Relaxed structures: Ti2AlC on InAlP2(110)

The contact is strained to fit the semiconductor's face, in one or more orientations, and the learned potential PET-MAD chose the terminations. DFT then relaxed each cell, with the semiconductor's middle held.

A periodic cell with two interfaces (Al57C44In28P55Ti89), relaxed in r2SCAN:
273
Lattice="8.0236 0 0 0 11.384 0 1.3554 -5.523 51.494" pbc="T T T"
In 2.006 2.846 0
In 6.018 2.846 0
P 0 4.398 0
P 4.012 4.398 0
In 2.006 8.538 0
In 6.018 8.538 0
P 0 10.09 0
P 4.012 10.09 0
Al 4.012 0 2.006
Al 8.024 0 2.006
P 2.006 1.294 2.006
P 6.018 1.294 2.006
Al 4.012 5.692 2.006
Al 8.024 5.692 2.006
P 2.006 6.986 2.006
P 6.018 6.986 2.006
In 2.006 2.846 4.012
In 6.018 2.846 4.012
P 4.012 4.398 4.012
P 8.024 4.398 4.012
In 2.006 8.538 4.012
In 6.018 8.538 4.012
P 4.012 10.09 4.012
P 8.024 10.09 4.012
Al 4.012 0 6.018
Al 8.024 0 6.018
P 2.006 1.294 6.018
P 6.018 1.294 6.018
Al 4.012 5.692 6.018
Al 8.024 5.692 6.018
P 2.006 6.986 6.018
P 6.018 6.986 6.018
In 1.971 2.892 7.941
P 4.043 4.299 7.936
In 5.946 8.697 7.939
In 6.049 2.822 7.979
In 2.092 8.593 8.011
P 7.989 4.417 8.061
P 8.065 10.098 8.077
P 3.977 10.264 8.177
P 2.107 6.732 9.771
P 5.947 7.005 9.801
Al 4.139 5.499 9.948
Al 8.04 0.137 10.018
P 6.006 1.291 9.963
P 1.936 1.518 10.017
Al 7.966 5.799 10.052
Al 3.897 0.185 10.486
In 6.48 2.601 12.057
In 1.889 3.115 12.053
In 2.34 7.373 12.111
In 5.57 7.791 12.116
P 4.419 4.633 12.264
P 8.02 -0.419 12.404
P 3.604 9.837 12.359
P 7.74 5.46 12.46
P 8.092 8.785 12.466
P 3.94 1.347 12.699
Ti 1.493 -1.324 14.35
Ti 8.063 3.844 14.336
Ti 2.945 4.96 14.315
Ti 5.846 5.887 14.281
Ti 4.379 -0.27 14.45
Ti 5.054 2.8 14.393
Ti 0.711 6.99 14.361
Ti 3.722 8.1 14.391
Ti 6.621 9.075 14.44
Ti 7.341 0.787 14.455
Ti 2.244 1.779 14.481
C 0.503 2.148 15.54
C 3.403 3.213 15.512
C 6.339 4.218 15.453
C 1.224 5.26 15.469
C 4.148 6.297 15.451
C 7.058 7.327 15.497
C 1.974 8.367 15.498
C 7.823 -0.946 15.555
C 2.696 0.058 15.558
C 5.613 1.128 15.561
C 4.891 9.392 15.571
Ti 1.704 3.562 16.647
Ti 4.63 4.588 16.621
Ti 7.544 5.598 16.612
Ti 2.437 6.639 16.615
Ti 3.17 -1.65 16.693
Ti 6.101 -0.591 16.691
Ti 0.993 0.419 16.696
Ti 3.907 1.481 16.707
Ti 6.813 2.527 16.661
Ti 5.365 7.645 16.652
Ti 8.3 8.712 16.671
Al 1.407 -1.316 18.927
Al 4.322 -0.269 18.928
Al 7.24 0.79 18.924
Al 2.131 1.818 18.922
Al 5.068 2.874 18.914
Al 7.977 3.893 18.91
Al 2.881 4.925 18.899
Al 5.795 5.93 18.906
Al 0.681 6.957 18.901
Al 3.598 7.986 18.911
Al 6.513 9.027 18.917
Ti 3.172 -1.644 21.18
Ti 6.09 -0.607 21.181
Ti 0.983 0.429 21.182
Ti 3.903 1.468 21.178
Ti 6.82 2.503 21.183
Ti 1.714 3.538 21.181
Ti 4.631 4.571 21.183
Ti 7.547 5.604 21.185
Ti 2.441 6.638 21.184
Ti 5.36 7.67 21.181
Ti 8.277 8.704 21.181
C 4.879 -1.985 22.317
C 7.797 -0.95 22.316
C 2.692 0.087 22.315
C 5.609 1.122 22.316
C 8.527 2.157 22.318
C 3.42 3.192 22.318
C 6.337 4.227 22.321
C 1.231 5.261 22.32
C 4.149 6.296 22.32
C 7.066 7.33 22.32
C 1.961 8.364 22.319
Ti 6.586 -2.326 23.456
Ti 1.48 -1.292 23.455
Ti 4.398 -0.256 23.454
Ti 7.316 0.777 23.455
Ti 2.211 1.813 23.455
Ti 5.127 2.848 23.456
Ti 8.045 3.883 23.457
Ti 2.939 4.918 23.458
Ti 5.856 5.953 23.459
Ti 0.75 6.988 23.457
Ti 3.669 8.023 23.456
Al 8.347 -2.665 25.725
Al 3.243 -1.631 25.725
Al 6.158 -0.595 25.724
Al 1.053 0.439 25.724
Al 3.97 1.472 25.724
Al 6.889 2.508 25.724
Al 1.784 3.542 25.725
Al 4.7 4.577 25.725
Al 7.619 5.612 25.726
Al 2.513 6.649 25.726
Al 5.429 7.684 25.725
Ti 6.585 -2.325 27.993
Ti 1.481 -1.29 27.994
Ti 4.397 -0.256 27.994
Ti 7.316 0.78 27.992
Ti 2.21 1.814 27.995
Ti 5.126 2.849 27.993
Ti 8.046 3.883 27.993
Ti 2.939 4.92 27.994
Ti 5.856 5.955 27.993
Ti 0.751 6.989 27.994
Ti 3.668 8.024 27.995
C 1.962 -3.017 29.134
C 4.878 -1.982 29.133
C 7.796 -0.947 29.13
C 2.69 0.088 29.134
C 5.608 1.123 29.13
C 8.527 2.158 29.133
C 3.42 3.194 29.133
C 6.338 4.228 29.129
C 1.233 5.263 29.133
C 4.149 6.298 29.133
C 7.067 7.332 29.131
Ti 8.276 -2.674 30.266
Ti 3.171 -1.638 30.272
Ti 6.091 -0.603 30.267
Ti 0.982 0.43 30.27
Ti 3.902 1.468 30.27
Ti 6.818 2.501 30.267
Ti 1.713 3.536 30.271
Ti 4.633 4.573 30.269
Ti 7.548 5.605 30.267
Ti 2.442 6.64 30.272
Ti 5.361 7.676 30.271
Al 3.607 -3.372 32.531
Al 6.517 -2.318 32.539
Al 1.387 -1.314 32.535
Al 4.343 -0.26 32.532
Al 7.23 0.778 32.537
Al 2.138 1.797 32.535
Al 5.069 2.844 32.532
Al 7.962 3.878 32.543
Al 2.882 4.906 32.53
Al 5.799 5.949 32.539
Al 8.689 6.986 32.543
Ti 5.377 -3.705 34.791
Ti 8.245 -2.67 34.827
Ti 3.161 -1.627 34.771
Ti 6.084 -0.591 34.807
Ti 0.956 0.422 34.777
Ti 3.921 1.473 34.787
Ti 6.809 2.505 34.812
Ti 1.73 3.546 34.785
Ti 4.648 4.574 34.797
Ti 7.537 5.623 34.83
Ti 2.45 6.631 34.779
C 1.943 -3.027 35.908
C 4.868 -1.955 35.924
C 2.675 0.077 35.897
C 8.511 2.156 35.918
C 3.439 3.191 35.918
C 1.258 5.268 35.905
C 4.157 6.292 35.91
C 7.783 -0.953 35.973
C 5.606 1.131 35.974
C 6.36 4.24 35.969
C 7.078 7.331 35.991
Ti 3.657 -3.33 37.007
Ti 2.181 1.752 36.982
Ti 8.094 3.908 37.047
Ti 6.495 -2.335 37.124
Ti 1.492 -1.296 37.057
Ti 4.396 -0.216 37.088
Ti 7.326 0.736 37.124
Ti 5.13 2.896 37.09
Ti 2.958 4.874 37.109
Ti 5.791 5.969 37.118
Ti 8.855 6.968 37.086
P 5.259 -3.636 38.824
P 1.167 0.477 38.846
P 1.141 5.204 39.01
P 5.912 -0.476 39.069
P 4.825 4.571 39.112
In 3.581 2.123 39.296
In 7.219 2.526 39.385
Ti 3.282 6.475 39.37
In 7.976 -2.857 39.456
In 3.094 -1.754 39.566
Al 1.541 0.129 41.313
Al 5.304 5.891 41.306
Al 5.573 0.14 41.427
P 7.338 -4.238 41.498
Al 1.232 5.8 41.45
P 3.217 -4.251 41.598
P 3.541 1.374 41.631
P 7.521 1.478 41.631
P 5.422 -1.151 43.447
P 1.348 -1.098 43.431
P 5.369 4.64 43.398
In 7.411 -2.687 43.5
In 3.359 -2.597 43.54
In 3.402 3.062 43.493
In 7.345 3.07 43.54
P 1.357 4.541 43.469
P 3.361 -4.229 45.476
P 7.373 -4.229 45.476
Al 1.355 0.169 45.476
Al 5.367 0.169 45.476
P 3.361 1.463 45.476
P 7.373 1.463 45.476
Al 1.355 5.861 45.476
Al 5.367 5.861 45.476
In 3.361 -2.677 47.482
In 7.373 -2.677 47.482
P 1.355 -1.125 47.482
P 5.367 -1.125 47.482
In 3.361 3.015 47.482
In 7.373 3.015 47.482
P 1.355 4.567 47.482
P 5.367 4.567 47.482
P 3.361 -4.229 49.488
P 7.373 -4.229 49.488
Al 1.355 0.169 49.488
Al 5.367 0.169 49.488
P 3.361 1.463 49.488
P 7.373 1.463 49.488
Al 1.355 5.861 49.488
Al 5.367 5.861 49.488
